Relaxed structures from a DFT study of Co on Rh's site at the 1/2⟨110⟩ edge dislocation in Rh (Fm-3m)

They can include metastable forms and reference structures, such as a clean host or a free molecule. Learned potentials proposed many of the starting structures, and made any amorphous part.

The defect in the dipole's cell (CoRh743, net moment 2 μB), relaxed in PBEsol with the first 502 atoms held:
744
Lattice="41.6992 0 0 0.0692 26.1953 2.3156 0 0 9.2623" pbc="T T T"
Rh 16.78 1.034 0.742
Rh 36.153 1.019 0.745
Rh 14 1.176 0.719
Rh 38.925 1.153 0.724
Rh 0.006 1.285 0.7
Rh 11.214 1.309 0.691
Rh 2.791 1.379 0.671
Rh 5.601 1.407 0.656
Rh 8.422 1.389 0.664
Rh 22.491 7.32 0.716
Rh 25.157 7.276 0.715
Rh 27.825 7.275 0.715
Rh 30.493 7.317 0.715
Rh 19.832 7.403 0.717
Rh 33.156 7.396 0.716
Rh 17.188 7.516 0.725
Rh 35.806 7.503 0.72
Rh 38.43 7.634 0.739
Rh 22.314 0.795 0.788
Rh 19.55 0.901 0.766
Rh 14.578 7.658 0.751
Rh 12.017 7.824 0.811
Rh 41.007 7.792 0.788
Rh 1.848 7.905 0.868
Rh 4.384 7.889 0.949
Rh 9.481 7.899 0.9
Rh 6.939 7.875 0.963
Rh 7.033 3.547 1.344
Rh 12.718 3.399 1.441
Rh 1.308 3.503 1.411
Rh 9.903 3.521 1.391
Rh 4.162 3.551 1.354
Rh 23.738 2.932 1.529
Rh 26.478 2.904 1.532
Rh 29.216 2.93 1.529
Rh 20.998 3.008 1.517
Rh 31.953 3.004 1.519
Rh 18.252 3.119 1.499
Rh 34.696 3.109 1.502
Rh 37.447 3.234 1.481
Rh 15.493 3.253 1.474
Rh 40.213 3.371 1.452
Rh 21.224 9.548 1.485
Rh 18.597 9.649 1.496
Rh 15.987 9.783 1.515
Rh 37.022 9.764 1.509
Rh 13.395 9.936 1.548
Rh 39.62 9.91 1.537
Rh 16.181 16.405 1.539
Rh 0.509 10.043 1.577
Rh 3.093 10.103 1.615
Rh 5.663 10.103 1.632
Rh 8.229 10.099 1.623
Rh 10.809 10.058 1.59
Rh 13.569 16.535 1.557
Rh 0.388 16.619 1.567
Rh 10.941 16.633 1.568
Rh 3.026 16.684 1.574
Rh 5.665 16.708 1.577
Rh 8.304 16.691 1.575
Rh 5.607 5.671 1.94
Rh 2.731 5.662 2.002
Rh 8.459 5.662 1.965
Rh 11.401 5.601 2.108
Rh 16.992 5.339 2.244
Rh 35.967 5.327 2.25
Rh 14.24 5.472 2.208
Rh 38.702 5.452 2.223
Rh 41.498 5.583 2.156
Rh 7.062 25.436 2.25
Rh 22.426 5.138 2.272
Rh 25.132 5.09 2.277
Rh 27.836 5.09 2.277
Rh 30.541 5.136 2.273
Rh 19.714 5.225 2.262
Rh 33.25 5.219 2.264
Rh 19.958 11.789 2.258
Rh 17.351 11.916 2.278
Rh 38.263 12.043 2.299
Rh 14.754 12.065 2.305
Rh 12.157 12.201 2.336
Rh 40.862 12.181 2.328
Rh 17.592 18.531 2.305
Rh 14.976 18.669 2.328
Rh 1.667 18.846 2.336
Rh 12.33 18.779 2.334
Rh 40.704 18.763 2.335
Rh 4.334 18.893 2.336
Rh 7.002 18.897 2.336
Rh 9.669 18.858 2.336
Rh 18.145 25.012 2.33
Rh 37.693 25.135 2.309
Rh 15.367 25.154 2.306
Rh 12.598 25.284 2.283
Rh 40.458 25.262 2.287
Rh 1.52 25.368 2.266
Rh 4.286 25.429 2.251
Rh 9.834 25.385 2.261
Rh 1.765 12.274 2.36
Rh 4.365 12.309 2.383
Rh 6.959 12.308 2.386
Rh 9.555 12.281 2.368
Rh 15.391 1.105 3.046
Rh 37.538 1.086 3.05
Rh 12.607 1.247 3.021
Rh 40.314 1.221 3.028
Rh 1.398 1.339 3
Rh 4.191 1.401 2.976
Rh 7.014 1.404 2.972
Rh 9.82 1.358 2.991
Rh 23.824 7.293 3.031
Rh 26.491 7.27 3.03
Rh 29.16 7.291 3.031
Rh 21.16 7.357 3.032
Rh 31.826 7.352 3.031
Rh 34.484 7.447 3.033
Rh 18.507 7.456 3.035
Rh 15.878 7.583 3.05
Rh 37.122 7.566 3.042
Rh 20.932 0.843 3.093
Rh 18.166 0.966 3.069
Rh 13.291 7.742 3.093
Rh 39.725 7.71 3.074
Rh 0.58 7.864 3.14
Rh 18.713 14.05 3.051
Rh 16.117 14.2 3.079
Rh 13.514 14.338 3.102
Rh 39.507 14.319 3.099
Rh 0.423 14.427 3.116
Rh 10.9 14.44 3.12
Rh 3.044 14.491 3.131
Rh 5.663 14.512 3.139
Rh 8.281 14.496 3.134
Rh 16.527 20.783 3.133
Rh 13.798 20.905 3.111
Rh 0.26 20.987 3.099
Rh 11.084 21.003 3.098
Rh 2.967 21.057 3.092
Rh 5.671 21.086 3.089
Rh 8.376 21.067 3.091
Rh 3.115 7.908 3.229
Rh 10.748 7.88 3.169
Rh 5.66 7.875 3.282
Rh 8.213 7.888 3.255
Rh 2.727 3.541 3.696
Rh 5.598 3.55 3.658
Rh 8.47 3.543 3.677
Rh 11.318 3.47 3.736
Rh 25.108 2.911 3.847
Rh 27.847 2.91 3.847
Rh 22.369 2.965 3.84
Rh 30.584 2.962 3.841
Rh 19.627 3.06 3.824
Rh 33.324 3.054 3.827
Rh 16.875 3.184 3.803
Rh 36.07 3.17 3.808
Rh 14.108 3.325 3.774
Rh 38.828 3.302 3.783
Rh 41.604 3.441 3.75
Rh 22.541 9.511 3.796
Rh 19.909 9.594 3.805
Rh 17.29 9.713 3.82
Rh 35.717 9.698 3.815
Rh 38.323 9.835 3.837
Rh 14.689 9.859 3.846
Rh 17.48 16.331 3.841
Rh 1.567 23.199 3.843
Rh 9.782 23.215 3.841
Rh 4.304 23.256 3.836
Rh 7.043 23.263 3.835
Rh 12.102 10.006 3.884
Rh 40.914 9.983 3.872
Rh 1.802 10.084 3.913
Rh 4.38 10.106 3.942
Rh 6.945 10.101 3.946
Rh 9.517 10.087 3.924
Rh 14.877 16.474 3.865
Rh 12.256 16.589 3.879
Rh 40.77 16.573 3.879
Rh 1.706 16.656 3.886
Rh 4.346 16.701 3.892
Rh 6.985 16.704 3.892
Rh 9.623 16.667 3.887
Rh 18.038 22.864 3.904
Rh 15.274 23.003 3.876
Rh 12.524 23.124 3.856
Rh 40.526 23.104 3.858
Rh 9.921 5.642 4.338
Rh 4.181 5.672 4.271
Rh 7.027 5.668 4.258
Rh 1.252 5.631 4.398
Rh 15.623 5.404 4.545
Rh 12.839 5.542 4.488
Rh 40.089 5.519 4.515
Rh 23.779 5.109 4.591
Rh 26.484 5.084 4.593
Rh 29.188 5.107 4.591
Rh 21.071 5.178 4.583
Rh 31.895 5.173 4.585
Rh 18.355 5.279 4.57
Rh 34.607 5.27 4.573
Rh 37.33 5.388 4.554
Rh 18.653 11.848 4.583
Rh 16.052 11.989 4.606
Rh 13.456 12.138 4.636
Rh 39.562 12.115 4.629
Rh 16.289 18.604 4.635
Rh 13.655 18.728 4.648
Rh 16.755 25.083 4.633
Rh 13.981 25.221 4.61
Rh 39.076 25.2 4.614
Rh 0.14 25.319 4.592
Rh 11.216 25.34 4.587
Rh 2.901 25.405 4.573
Rh 5.673 25.44 4.565
Rh 8.449 25.417 4.569
Rh 0.464 12.235 4.659
Rh 10.856 12.248 4.668
Rh 3.066 12.298 4.689
Rh 5.662 12.311 4.703
Rh 8.256 12.3 4.695
Rh 0.334 18.808 4.651
Rh 11.001 18.823 4.651
Rh 3 18.874 4.652
Rh 5.669 18.9 4.652
Rh 8.336 18.883 4.652
Rh 19.538 24.941 4.658
Rh 0.006 1.285 5.331
Rh 11.214 1.309 5.322
Rh 2.791 1.379 5.302
Rh 5.601 1.407 5.287
Rh 8.422 1.389 5.295
Rh 22.491 7.32 5.347
Rh 25.157 7.276 5.346
Rh 27.825 7.275 5.346
Rh 30.493 7.317 5.347
Rh 19.832 7.403 5.348
Rh 33.156 7.396 5.347
Rh 22.314 0.795 5.419
Rh 19.55 0.901 5.397
Rh 16.78 1.034 5.373
Rh 36.153 1.019 5.376
Rh 14 1.176 5.35
Rh 38.925 1.153 5.355
Rh 17.188 7.516 5.356
Rh 35.806 7.503 5.351
Rh 38.43 7.634 5.37
Rh 14.578 7.658 5.382
Rh 12.017 7.824 5.443
Rh 41.007 7.792 5.419
Rh 17.415 14.124 5.381
Rh 14.817 14.272 5.407
Rh 12.208 14.394 5.427
Rh 40.813 14.378 5.423
Rh 1.733 14.465 5.44
Rh 9.59 14.474 5.443
Rh 15.16 20.847 5.436
Rh 40.603 20.94 5.42
Rh 1.614 21.026 5.41
Rh 9.729 21.04 5.409
Rh 12.44 20.958 5.419
Rh 4.32 21.077 5.406
Rh 7.023 21.083 5.405
Rh 1.848 7.905 5.5
Rh 9.481 7.899 5.531
Rh 4.354 14.506 5.452
Rh 6.972 14.509 5.454
Rh 17.906 20.715 5.468
Rh 4.384 7.889 5.58
Rh 6.939 7.875 5.594
Rh 1.308 3.503 6.042
Rh 7.033 3.547 5.975
Rh 9.903 3.521 6.022
Rh 4.162 3.551 5.985
Rh 20.998 3.008 6.148
Rh 18.252 3.119 6.13
Rh 34.696 3.109 6.133
Rh 37.447 3.234 6.112
Rh 15.493 3.252 6.105
Rh 12.718 3.399 6.072
Rh 40.213 3.371 6.083
Rh 21.224 9.548 6.116
Rh 18.597 9.649 6.127
Rh 15.987 9.783 6.147
Rh 37.022 9.764 6.14
Rh 5.673 23.266 6.15
Rh 23.738 2.932 6.16
Rh 26.478 2.904 6.163
Rh 29.216 2.93 6.161
Rh 31.953 3.004 6.15
Rh 13.395 9.936 6.179
Rh 39.62 9.91 6.169
Rh 0.509 10.043 6.208
Rh 3.093 10.103 6.246
Rh 10.809 10.058 6.221
Rh 16.181 16.405 6.17
Rh 13.569 16.535 6.188
Rh 0.388 16.619 6.198
Rh 10.941 16.633 6.199
Rh 3.026 16.684 6.205
Rh 5.665 16.708 6.208
Rh 8.304 16.691 6.206
Rh 16.654 22.935 6.205
Rh 39.153 23.047 6.183
Rh 13.897 23.066 6.181
Rh 0.198 23.155 6.166
Rh 2.935 23.233 6.154
Rh 8.413 23.245 6.153
Rh 11.152 23.174 6.163
Rh 5.663 10.103 6.263
Rh 8.229 10.099 6.254
Rh 2.731 5.662 6.633
Rh 5.607 5.671 6.571
Rh 8.459 5.662 6.597
Rh 11.401 5.601 6.739
Rh 14.24 5.472 6.839
Rh 41.498 5.583 6.787
Rh 22.426 5.138 6.903
Rh 25.132 5.09 6.908
Rh 27.836 5.09 6.908
Rh 30.541 5.136 6.904
Rh 19.714 5.225 6.893
Rh 33.25 5.219 6.895
Rh 16.992 5.339 6.875
Rh 35.967 5.327 6.881
Rh 38.702 5.452 6.854
Rh 19.958 11.789 6.889
Rh 17.351 11.916 6.909
Rh 38.263 12.043 6.93
Rh 14.754 12.065 6.936
Rh 17.592 18.531 6.936
Rh 37.693 25.135 6.94
Rh 15.367 25.154 6.937
Rh 12.598 25.284 6.914
Rh 40.458 25.262 6.919
Rh 1.52 25.368 6.897
Rh 4.286 25.429 6.883
Rh 7.062 25.436 6.881
Rh 9.834 25.385 6.892
Rh 12.157 12.201 6.967
Rh 40.862 12.181 6.959
Rh 1.765 12.274 6.991
Rh 4.365 12.309 7.014
Rh 6.959 12.308 7.017
Rh 9.555 12.281 6.999
Rh 14.976 18.669 6.959
Rh 1.667 18.846 6.967
Rh 12.33 18.779 6.965
Rh 40.704 18.763 6.967
Rh 4.334 18.893 6.967
Rh 7.002 18.897 6.967
Rh 9.669 18.858 6.967
Rh 18.145 25.012 6.961
Rh 1.398 1.339 7.631
Rh 4.191 1.401 7.607
Rh 7.014 1.404 7.603
Rh 9.82 1.358 7.622
Rh 20.932 0.843 7.724
Rh 18.166 0.966 7.7
Rh 15.391 1.105 7.677
Rh 37.538 1.086 7.681
Rh 12.607 1.247 7.652
Rh 40.314 1.221 7.659
Rh 23.824 7.293 7.662
Rh 26.491 7.27 7.661
Rh 29.16 7.291 7.662
Rh 21.16 7.357 7.663
Rh 31.826 7.352 7.662
Rh 34.484 7.447 7.663
Rh 18.507 7.456 7.666
Rh 15.878 7.583 7.681
Rh 37.122 7.566 7.673
Rh 13.291 7.742 7.723
Rh 39.725 7.71 7.705
Rh 18.713 14.05 7.682
Rh 16.117 14.2 7.711
Rh 13.514 14.338 7.733
Rh 39.507 14.319 7.73
Rh 0.423 14.427 7.747
Rh 13.798 20.905 7.742
Rh 0.26 20.987 7.73
Rh 11.084 21.003 7.729
Rh 2.967 21.057 7.723
Rh 5.671 21.086 7.721
Rh 8.376 21.067 7.722
Rh 0.58 7.864 7.771
Rh 10.748 7.88 7.8
Rh 10.9 14.44 7.751
Rh 3.044 14.491 7.762
Rh 5.663 14.512 7.77
Rh 8.281 14.496 7.765
Rh 16.527 20.783 7.764
Rh 3.115 7.909 7.86
Rh 5.66 7.875 7.913
Rh 8.213 7.888 7.885
Rh 2.727 3.541 8.327
Rh 5.598 3.55 8.288
Rh 8.47 3.543 8.308
Rh 16.874 3.183 8.434
Rh 36.07 3.17 8.439
Rh 14.108 3.325 8.405
Rh 38.828 3.302 8.414
Rh 41.604 3.441 8.381
Rh 11.318 3.469 8.366
Rh 22.541 9.511 8.427
Rh 19.909 9.594 8.436
Rh 35.717 9.698 8.446
Rh 25.108 2.911 8.478
Rh 27.847 2.91 8.478
Rh 22.369 2.965 8.471
Rh 30.584 2.962 8.472
Rh 19.627 3.06 8.455
Rh 33.324 3.054 8.457
Rh 17.29 9.713 8.451
Rh 38.323 9.835 8.468
Rh 14.689 9.859 8.477
Rh 12.102 10.006 8.515
Rh 40.914 9.983 8.503
Rh 1.802 10.084 8.544
Rh 17.48 16.331 8.471
Rh 14.877 16.474 8.496
Rh 12.256 16.589 8.51
Rh 40.77 16.573 8.51
Rh 1.706 16.656 8.517
Rh 4.346 16.701 8.523
Rh 6.985 16.704 8.523
Rh 9.623 16.667 8.518
Rh 18.038 22.864 8.535
Rh 15.274 23.003 8.507
Rh 12.524 23.124 8.487
Rh 40.526 23.104 8.489
Rh 1.567 23.199 8.474
Rh 9.782 23.215 8.472
Rh 4.304 23.256 8.467
Rh 7.043 23.263 8.466
Rh 4.38 10.106 8.573
Rh 6.945 10.101 8.577
Rh 9.517 10.087 8.555
Rh 4.181 5.672 8.902
Rh 7.027 5.668 8.889
Rh 1.251 5.631 9.029
Rh 9.921 5.642 8.969
Rh 12.839 5.542 9.119
Rh 40.089 5.519 9.145
Rh 23.779 5.109 9.221
Rh 26.484 5.084 9.224
Rh 29.188 5.107 9.222
Rh 21.071 5.178 9.214
Rh 31.895 5.173 9.216
Rh 18.355 5.279 9.201
Rh 34.607 5.27 9.204
Rh 15.623 5.404 9.176
Rh 37.33 5.388 9.185
Rh 18.653 11.848 9.214
Rh 16.052 11.989 9.237
Rh 13.981 25.221 9.241
Rh 39.076 25.2 9.245
Rh 0.14 25.319 9.223
Rh 11.216 25.34 9.218
Rh 2.901 25.405 9.204
Rh 5.673 25.44 9.196
Rh 8.449 25.417 9.2
Rh 13.456 12.138 9.266
Rh 39.562 12.115 9.259
Rh 0.464 12.235 9.29
Rh 10.856 12.248 9.299
Rh 3.066 12.298 9.32
Rh 5.662 12.311 9.334
Rh 8.256 12.3 9.326
Rh 16.289 18.604 9.266
Rh 13.655 18.728 9.279
Rh 0.334 18.808 9.282
Rh 11.001 18.823 9.282
Rh 3 18.874 9.282
Rh 5.669 18.9 9.283
Rh 8.336 18.883 9.282
Rh 19.538 24.941 9.289
Rh 16.755 25.083 9.264
Rh 17.415 14.124 10.012
Rh 14.817 14.272 10.038
Rh 1.614 21.026 10.041
Rh 9.729 21.04 10.04
Rh 12.44 20.958 10.05
Rh 4.32 21.078 10.036
Rh 7.023 21.083 10.036
Rh 12.208 14.394 10.057
Rh 40.813 14.378 10.054
Rh 1.733 14.465 10.071
Rh 4.354 14.506 10.083
Rh 6.972 14.509 10.085
Rh 9.59 14.474 10.074
Rh 17.906 20.715 10.099
Rh 15.16 20.847 10.066
Rh 40.603 20.94 10.051
Rh 16.654 22.935 10.836
Rh 39.153 23.047 10.813
Rh 13.897 23.066 10.812
Rh 0.198 23.155 10.796
Rh 2.935 23.233 10.785
Rh 8.413 23.245 10.784
Rh 11.152 23.174 10.794
Rh 5.673 23.266 10.781
Rh 25.089 0.733 0.798
Rh 27.863 0.734 0.799
Rh 30.629 0.791 0.786
Rh 33.388 0.893 0.765
Rh 23.946 16.076 1.43
Rh 29.077 16.073 1.427
Rh 23.86 9.484 1.477
Rh 26.498 9.462 1.474
Rh 29.138 9.481 1.477
Rh 31.777 9.541 1.484
Rh 34.407 9.639 1.493
Rh 21.364 16.125 1.466
Rh 31.656 16.115 1.475
Rh 34.242 16.249 1.514
Rh 18.777 16.254 1.507
Rh 36.84 16.392 1.543
Rh 39.455 16.519 1.558
Rh 25.246 18.295 2.089
Rh 27.807 18.294 2.06
Rh 22.576 11.705 2.241
Rh 25.194 11.664 2.229
Rh 27.812 11.66 2.23
Rh 30.433 11.696 2.243
Rh 30.32 18.237 2.188
Rh 22.701 18.273 2.161
Rh 20.162 18.366 2.248
Rh 33.052 11.78 2.259
Rh 35.662 11.903 2.277
Rh 32.849 18.365 2.269
Rh 35.427 18.522 2.315
Rh 38.052 18.653 2.332
Rh 32.138 24.868 2.35
Rh 34.921 25.002 2.328
Rh 23.725 24.785 2.382
Rh 26.549 24.753 2.39
Rh 29.356 24.779 2.379
Rh 20.933 24.876 2.355
Rh 21.312 13.933 3.018
Rh 23.913 13.875 2.989
Rh 26.507 13.859 2.979
Rh 29.101 13.865 2.994
Rh 31.703 13.924 3.023
Rh 26.475 0.728 3.116
Rh 23.701 0.757 3.11
Rh 29.247 0.756 3.11
Rh 32.009 0.839 3.092
Rh 34.77 0.955 3.07
Rh 34.303 14.043 3.053
Rh 36.902 14.185 3.079
Rh 36.522 20.768 3.129
Rh 39.246 20.887 3.11
Rh 19.303 20.646 3.182
Rh 33.76 20.637 3.169
Rh 22.202 20.537 3.321
Rh 30.883 20.522 3.285
Rh 25.113 20.503 3.416
Rh 27.975 20.489 3.406
Rh 25.228 16.07 3.737
Rh 27.791 16.064 3.738
Rh 25.179 9.468 3.791
Rh 27.818 9.466 3.791
Rh 30.458 9.506 3.796
Rh 33.094 9.586 3.803
Rh 22.655 16.089 3.762
Rh 30.364 16.074 3.772
Rh 20.069 16.181 3.803
Rh 32.948 16.176 3.813
Rh 35.539 16.321 3.847
Rh 38.146 16.458 3.868
Rh 20.825 22.718 3.939
Rh 32.241 22.713 3.93
Rh 35.02 22.854 3.9
Rh 37.78 22.986 3.876
Rh 23.667 22.629 3.996
Rh 26.551 22.612 4.017
Rh 29.418 22.618 3.986
Rh 23.965 18.279 4.432
Rh 26.517 18.298 4.39
Rh 23.885 11.679 4.55
Rh 26.502 11.657 4.543
Rh 21.43 18.301 4.523
Rh 29.055 18.252 4.454
Rh 21.266 11.741 4.565
Rh 29.122 11.675 4.55
Rh 31.743 11.733 4.566
Rh 34.358 11.839 4.583
Rh 36.963 11.973 4.603
Rh 31.58 18.295 4.554
Rh 18.883 18.45 4.596
Rh 34.133 18.447 4.612
Rh 36.736 18.59 4.641
Rh 36.309 25.069 4.634
Rh 39.375 18.711 4.65
Rh 22.327 24.822 4.686
Rh 25.133 24.763 4.704
Rh 27.955 24.761 4.705
Rh 30.75 24.82 4.681
Rh 33.53 24.934 4.654
Rh 22.613 13.897 5.318
Rh 25.21 13.864 5.297
Rh 27.802 13.858 5.3
Rh 30.402 13.887 5.325
Rh 25.087 0.736 5.431
Rh 27.863 0.735 5.431
Rh 30.629 0.792 5.417
Rh 33.389 0.895 5.397
Rh 20.012 13.985 5.35
Rh 33.003 13.979 5.355
Rh 35.602 14.115 5.383
Rh 38.203 14.255 5.405
Rh 37.886 20.829 5.435
Rh 32.35 20.577 5.529
Rh 35.149 20.705 5.461
Rh 20.728 20.583 5.553
Rh 23.68 20.511 5.705
Rh 26.544 20.495 5.739
Rh 29.416 20.497 5.682
Rh 23.86 9.486 6.109
Rh 26.498 9.463 6.106
Rh 29.138 9.481 6.108
Rh 31.777 9.542 6.115
Rh 34.407 9.641 6.124
Rh 21.363 16.125 6.098
Rh 23.944 16.075 6.062
Rh 26.509 16.066 6.053
Rh 29.075 16.06 6.067
Rh 31.653 16.119 6.112
Rh 18.776 16.254 6.138
Rh 34.239 16.25 6.149
Rh 36.839 16.393 6.175
Rh 39.455 16.519 6.19
Rh 19.428 22.79 6.235
Rh 33.635 22.786 6.23
Rh 36.402 22.921 6.203
Rh 25.11 22.62 6.331
Rh 27.983 22.609 6.328
Rh 22.237 22.658 6.281
Rh 30.838 22.655 6.271
Rh 25.241 18.295 6.719
Rh 27.79 18.271 6.736
Rh 22.698 18.275 6.792
Rh 22.576 11.706 6.873
Rh 25.195 11.667 6.862
Rh 27.812 11.661 6.861
Rh 30.432 11.697 6.874
Rh 33.051 11.784 6.891
Rh 35.661 11.904 6.909
Rh 30.296 18.253 6.851
Rh 20.161 18.366 6.879
Rh 32.84 18.371 6.901
Rh 35.424 18.523 6.946
Rh 38.05 18.653 6.963
Rh 23.726 24.784 7.013
Rh 26.546 24.759 7.024
Rh 29.357 24.781 7.011
Rh 20.933 24.876 6.986
Rh 32.141 24.873 6.983
Rh 34.921 25.002 6.96
Rh 21.313 13.934 7.649
Rh 23.913 13.878 7.621
Rh 26.507 13.86 7.612
Rh 29.101 13.87 7.626
Rh 26.476 0.727 7.747
Rh 23.701 0.757 7.741
Rh 29.247 0.756 7.741
Rh 32.008 0.838 7.723
Rh 34.771 0.955 7.702
Rh 31.702 13.925 7.654
Rh 34.302 14.046 7.686
Rh 36.901 14.186 7.71
Rh 39.246 20.886 7.742
Rh 19.303 20.646 7.813
Rh 33.761 20.639 7.8
Rh 36.522 20.768 7.761
Rh 30.896 20.53 7.915
Rh 22.204 20.538 7.953
Rh 25.124 20.501 8.048
Rh 27.984 20.467 8.052
Rh 25.179 9.469 8.422
Rh 27.818 9.467 8.422
Rh 30.458 9.506 8.427
Rh 33.093 9.587 8.434
Rh 22.657 16.091 8.393
Rh 25.234 16.076 8.368
Rh 27.802 16.08 8.375
Rh 30.354 16.084 8.408
Rh 20.071 16.182 8.434
Rh 32.941 16.183 8.445
Rh 35.536 16.323 8.478
Rh 38.144 16.459 8.499
Rh 35.02 22.855 8.532
Rh 37.779 22.986 8.508
Rh 23.67 22.627 8.626
Rh 29.418 22.611 8.617
Rh 20.825 22.718 8.57
Rh 32.243 22.718 8.565
Rh 26.554 22.613 8.652
Rh 26.555 18.299 9.03
Co 29.049 18.221 9.084
Rh 23.978 18.281 9.063
Rh 21.266 11.741 9.196
Rh 23.885 11.68 9.181
Rh 26.503 11.658 9.175
Rh 29.122 11.676 9.182
Rh 31.743 11.733 9.198
Rh 34.359 11.838 9.214
Rh 36.963 11.972 9.234
Rh 21.437 18.303 9.154
Rh 31.527 18.304 9.18
Rh 34.115 18.45 9.242
Rh 18.886 18.45 9.228
Rh 36.726 18.591 9.273
Rh 39.372 18.711 9.281
Rh 22.328 24.822 9.316
Rh 25.134 24.763 9.336
Rh 27.958 24.76 9.334
Rh 30.749 24.817 9.313
Rh 33.532 24.936 9.287
Rh 36.309 25.069 9.265
Rh 22.614 13.898 9.949
Rh 25.212 13.866 9.928
Rh 27.803 13.861 9.93
Rh 30.401 13.889 9.954
Rh 20.012 13.985 9.981
Rh 33.003 13.978 9.984
Rh 35.602 14.114 10.014
Rh 38.203 14.255 10.036
Rh 35.147 20.704 10.092
Rh 37.885 20.829 10.065
Rh 20.728 20.583 10.183
Rh 32.356 20.573 10.158
Rh 29.424 20.438 10.28
Rh 23.677 20.511 10.335
Rh 26.536 20.499 10.369
Rh 26.514 16.07 10.681
Rh 36.402 22.921 10.834
Rh 30.829 22.643 10.901
Rh 22.237 22.658 10.912
Rh 19.428 22.79 10.867
Rh 33.635 22.785 10.863
Rh 25.105 22.62 10.962
Rh 28 22.6 10.951
